Relaxed structures from a DFT study of one Cs atom on free-standing monolayer 1H-MoS2 with a 21.8° tilt boundary of pentagons and heptagons, with Mo-Mo bonds

They can include metastable forms and reference structures, such as a clean host or a free molecule. Learned potentials proposed many of the starting structures, and made any amorphous part.

A slab (CsMo40S80, net moment 1 μB), relaxed in r2SCAN+rVV10:
121
Lattice="16.932 0 0 0 20.971 0 0 0 17" pbc="T T F"
S 3.638 1.44 5.542
S 12.109 1.445 5.543
S 4.815 9.434 5.513
S 13.267 9.447 5.479
S 4.818 11.532 5.516
S 13.27 11.521 5.482
S 3.638 19.533 5.544
S 12.107 19.529 5.547
S 6.585 0.001 5.648
S 0.546 2.298 5.576
S 9.016 2.287 5.581
S 6.102 3.302 5.621
S 14.564 3.339 5.614
S 2.993 4.416 5.606
S 11.46 4.43 5.607
S 8.441 5.476 5.594
S 16.915 5.48 5.591
S 5.452 6.456 5.592
S 13.924 6.511 5.605
S 2.388 7.424 5.557
S 10.839 7.432 5.557
S 7.865 8.712 5.638
S 16.35 8.693 5.621
S 1.887 10.487 5.588
S 10.357 10.489 5.574
S 7.869 12.267 5.638
S 16.353 12.281 5.624
S 2.389 13.547 5.561
S 10.842 13.544 5.559
S 5.452 14.514 5.597
S 13.927 14.461 5.608
S 8.44 15.501 5.596
S 16.918 15.493 5.598
S 11.459 16.546 5.612
S 2.994 16.557 5.612
S 14.568 17.643 5.627
S 6.101 17.671 5.625
S 0.546 18.68 5.588
S 9.015 18.689 5.585
S 15.064 0.005 5.655
Mo 15.717 1.861 7.147
Mo 12.081 6.141 7.149
Mo 14.586 8.255 7.149
Mo 11.459 9.077 7.149
Mo 8.613 10.491 7.15
Mo 11.462 11.897 7.15
Mo 4.676 0.001 7.159
Mo 13.144 0.002 7.155
Mo 1.937 1.168 7.154
Mo 10.408 1.167 7.157
Mo 7.252 1.821 7.156
Mo 4.268 3.094 7.154
Mo 12.739 3.111 7.151
Mo 1.162 4.095 7.153
Mo 9.629 4.096 7.153
Mo 6.667 5.076 7.153
Mo 15.138 5.11 7.15
Mo 3.616 6.117 7.152
Mo 0.602 7.209 7.151
Mo 9.055 7.21 7.15
Mo 6.073 8.182 7.151
Mo 2.995 9.067 7.151
Mo 0.106 10.487 7.151
Mo 2.998 11.902 7.153
Mo 14.587 12.714 7.151
Mo 6.076 12.784 7.153
Mo 0.604 13.762 7.157
Mo 9.056 13.766 7.152
Mo 12.082 14.834 7.152
Mo 3.616 14.854 7.157
Mo 6.667 15.897 7.156
Mo 15.14 15.858 7.154
Mo 1.164 16.877 7.161
Mo 9.627 16.879 7.157
Mo 4.269 17.879 7.158
Mo 12.734 17.867 7.156
Mo 15.721 19.132 7.159
Mo 7.251 19.154 7.159
Mo 1.942 19.809 7.16
Mo 10.406 19.807 7.162
S 15.065 0.024 8.644
S 6.586 0.004 8.669
S 0.542 2.3 8.728
S 9.016 2.292 8.729
S 6.101 3.305 8.688
S 14.564 3.341 8.684
S 2.993 4.419 8.7
S 11.462 4.433 8.694
S 8.441 5.479 8.71
S 16.913 5.483 8.711
S 5.452 6.458 8.711
S 13.924 6.512 8.694
S 2.387 7.425 8.745
S 10.84 7.433 8.742
S 7.866 8.713 8.663
S 16.348 8.693 8.679
S 1.887 10.484 8.715
S 10.358 10.487 8.724
S 7.87 12.265 8.665
S 16.35 12.275 8.681
S 2.391 13.543 8.75
S 10.842 13.54 8.743
S 5.454 14.51 8.712
S 13.924 14.457 8.697
S 8.44 15.496 8.713
S 16.914 15.487 8.717
S 11.459 16.541 8.698
S 2.997 16.552 8.705
S 14.559 17.629 8.682
S 6.102 17.668 8.691
S 0.553 18.678 8.736
S 9.013 18.683 8.734
S 3.636 1.445 8.769
S 12.111 1.451 8.765
S 4.814 9.432 8.788
S 13.266 9.445 8.818
S 4.82 11.531 8.789
S 13.269 11.519 8.816
S 3.643 19.533 8.773
S 12.112 19.53 8.774
Cs 15.489 19.287 11.521

A slab (CsMo40S80, net moment 1 μB), relaxed in r2SCAN+rVV10:
121
Lattice="16.932 0 0 0 20.971 0 0 0 17" pbc="T T F"
S 4.81 9.436 5.707
S 13.26 9.447 5.676
S 4.81 11.534 5.705
S 13.26 11.522 5.675
S 3.632 1.438 5.757
S 12.096 1.44 5.759
S 0.538 2.286 5.789
S 9.005 2.284 5.794
S 6.093 3.303 5.831
S 14.556 3.319 5.828
S 2.99 4.415 5.81
S 11.453 4.422 5.816
S 8.434 5.471 5.798
S 16.906 5.475 5.79
S 5.446 6.457 5.794
S 13.917 6.501 5.806
S 2.381 7.422 5.752
S 10.834 7.426 5.757
S 7.862 8.706 5.834
S 16.341 8.689 5.813
S 1.879 10.485 5.778
S 10.35 10.485 5.769
S 7.861 12.263 5.833
S 16.341 12.28 5.812
S 2.381 13.548 5.75
S 10.834 13.544 5.755
S 5.446 14.514 5.791
S 13.917 14.469 5.804
S 8.434 15.499 5.796
S 16.906 15.496 5.788
S 11.452 16.549 5.813
S 2.989 16.556 5.807
S 6.092 17.668 5.829
S 14.556 17.652 5.825
S 0.538 18.685 5.787
S 9.004 18.687 5.792
S 3.632 19.534 5.756
S 12.097 19.532 5.758
S 6.575 0 5.862
S 15.038 0 5.861
Mo 0.593 7.21 7.346
Mo 6.068 8.188 7.347
Mo 14.579 8.252 7.344
Mo 2.989 9.069 7.343
Mo 11.454 9.075 7.345
Mo 0.097 10.485 7.341
Mo 8.606 10.485 7.345
Mo 2.989 11.902 7.342
Mo 11.454 11.895 7.343
Mo 14.579 12.718 7.343
Mo 6.067 12.783 7.346
Mo 0.593 13.761 7.344
Mo 9.049 13.762 7.349
Mo 12.074 14.834 7.35
Mo 3.609 14.85 7.35
Mo 4.669 0 7.376
Mo 13.133 0 7.375
Mo 1.932 1.167 7.365
Mo 10.397 1.166 7.372
Mo 7.241 1.823 7.369
Mo 15.703 1.833 7.362
Mo 4.26 3.099 7.366
Mo 12.729 3.104 7.364
Mo 1.159 4.101 7.355
Mo 9.62 4.095 7.362
Mo 6.66 5.079 7.358
Mo 15.132 5.101 7.353
Mo 3.61 6.12 7.353
Mo 12.074 6.137 7.353
Mo 9.049 7.208 7.351
Mo 6.66 15.891 7.355
Mo 15.131 15.87 7.351
Mo 1.159 16.87 7.353
Mo 9.62 16.875 7.359
Mo 4.26 17.872 7.364
Mo 12.729 17.866 7.362
Mo 7.241 19.148 7.368
Mo 15.703 19.138 7.36
Mo 1.932 19.803 7.364
Mo 10.397 19.805 7.371
S 6.583 -0.001 8.88
S 15.052 -0.001 8.879
S 0.534 2.316 8.928
S 9.005 2.295 8.942
S 6.095 3.314 8.898
S 14.557 3.33 8.893
S 2.986 4.43 8.905
S 11.454 4.434 8.903
S 8.434 5.482 8.915
S 16.906 5.487 8.91
S 5.445 6.467 8.911
S 13.92 6.51 8.893
S 2.378 7.432 8.941
S 10.835 7.434 8.941
S 7.86 8.712 8.861
S 16.341 8.695 8.872
S 1.877 10.486 8.904
S 10.351 10.486 8.919
S 7.86 12.259 8.859
S 16.341 12.276 8.871
S 2.378 13.54 8.939
S 10.835 13.537 8.939
S 5.444 14.505 8.909
S 13.919 14.462 8.891
S 8.434 15.488 8.912
S 16.905 15.483 8.908
S 2.985 16.541 8.903
S 11.453 16.537 8.9
S 14.557 17.64 8.89
S 6.094 17.656 8.896
S 0.533 18.655 8.926
S 9.004 18.675 8.94
S 3.635 1.448 8.984
S 12.097 1.448 8.983
S 4.807 9.438 8.982
S 13.261 9.449 9.011
S 4.807 11.534 8.981
S 13.261 11.523 9.01
S 3.634 19.521 8.982
S 12.097 19.522 8.982
Cs 1.25 -0.002 11.325
